Relaxed structures: P63/mmc GaS(0001) on R-3 CrCl3(0001)

3 cells of GaS(0001) on 1 of CrCl3(0001), with [1-100] along [2-1-10]; the film is strained by −4.0% and −4.0% in the plane and +2.5% along its normal. The learned potential PET-MAD placed the film on the substrate, for up to three pairs of terminations. DFT then relaxed up to 6 Å on each side of the interface, with the rest of the substrate held and the rest of the film rigid, and the same atoms of each slab alone.

The interface (24 Cl, 8 Cr, 18 Ga and 18 S atoms), relaxed in r2SCAN+rVV10:
68
Lattice="5.9515 0 0 2.9758 5.1542 0 0 0 57.6" pbc="T T F"
Cl 1.925 0.096 6.992
Cl 4.906 1.619 6.992
Cl 2.096 3.439 6.992
Cr 0 0 8.326
Cr 2.976 1.718 8.321
Cl 4.021 0.099 9.655
Cl 1.051 1.622 9.655
Cl 3.855 3.433 9.655
Cl 5.072 1.721 12.727
Cl 7.877 3.532 12.727
Cl 4.906 5.055 12.727
Cr 0 0 14.056
Cr 5.952 3.436 14.06
Cl 6.831 1.715 15.389
Cl 4.021 3.535 15.389
Cl 7.002 5.059 15.389
Cl 2.096 0.003 18.461
Cl 4.901 1.814 18.461
Cl 1.93 3.337 18.461
Cr 2.976 1.718 19.795
Cr 5.952 3.436 19.79
Cl 6.997 1.817 21.124
Cl 4.027 3.34 21.124
Cl 6.831 5.151 21.124
Cl 1.925 0.096 24.196
Cl 4.906 1.619 24.196
Cl 2.096 3.439 24.196
Cr 0 0 25.529
Cr 2.976 1.718 25.525
Cl 4.021 0.099 26.858
Cl 1.051 1.622 26.858
Cl 3.855 3.433 26.858
S 2.981 1.733 30.05
S 5.963 3.449 30.038
S 0.012 0.017 30.051
Ga 3.977 0.013 31.184
Ga 6.952 1.736 31.196
Ga 3.979 3.45 31.183
Ga 3.99 0.006 33.619
Ga 1.013 1.722 33.627
Ga 3.989 3.442 33.619
S 0.021 0.006 34.761
S 2.997 1.724 34.761
S 5.972 3.442 34.761
S 3.988 0.001 37.962
S 1.012 1.718 37.962
S 3.988 3.437 37.962
Ga 0.021 0 39.095
Ga 2.997 1.718 39.095
Ga 5.972 3.436 39.095
Ga 2.989 1.712 41.531
Ga 5.964 3.43 41.531
Ga 2.989 5.148 41.531
S 1.005 1.712 42.683
S 3.98 3.43 42.683
S 6.956 5.148 42.683
S 0.032 0.008 45.894
S 3.008 1.726 45.894
S 5.983 3.444 45.894
Ga 4 0.006 47.029
Ga 1.025 1.724 47.029
Ga 4 3.442 47.029
Ga 4.002 0.005 49.466
Ga 1.026 1.724 49.466
Ga 4.002 3.442 49.466
S 0.035 0.006 50.608
S 3.011 1.724 50.608
S 5.987 3.442 50.608

The strained slab of P63/mmc GaS(0001) alone (18 Ga and 18 S atoms), relaxed in r2SCAN+rVV10:
36
Lattice="5.9515 0 0 2.9758 5.1542 0 0 0 33.6" pbc="T T F"
S 0.024 0.004 6.525
S 2.998 1.725 6.525
S 5.978 3.443 6.526
Ga 3.992 0.007 7.666
Ga 1.015 1.723 7.666
Ga 3.993 3.441 7.666
Ga 3.989 0.006 10.097
Ga 1.012 1.724 10.097
Ga 3.989 3.442 10.098
S 0.021 0.006 11.238
S 2.997 1.724 11.238
S 5.972 3.442 11.238
S 3.988 0.001 14.439
S 1.012 1.718 14.439
S 3.988 3.437 14.439
Ga 0.021 0 15.572
Ga 2.997 1.718 15.572
Ga 5.972 3.436 15.572
Ga 2.989 1.712 18.007
Ga 5.964 3.43 18.007
Ga 2.989 5.148 18.007
S 1.005 1.712 19.159
S 3.98 3.43 19.159
S 6.956 5.148 19.159
S 0.032 0.008 22.37
S 3.008 1.726 22.37
S 5.983 3.444 22.37
Ga 4 0.006 23.506
Ga 1.025 1.724 23.506
Ga 4 3.442 23.506
Ga 4.002 0.005 25.942
Ga 1.026 1.724 25.942
Ga 4.002 3.442 25.942
S 0.035 0.006 27.084
S 3.011 1.724 27.084
S 5.987 3.442 27.084
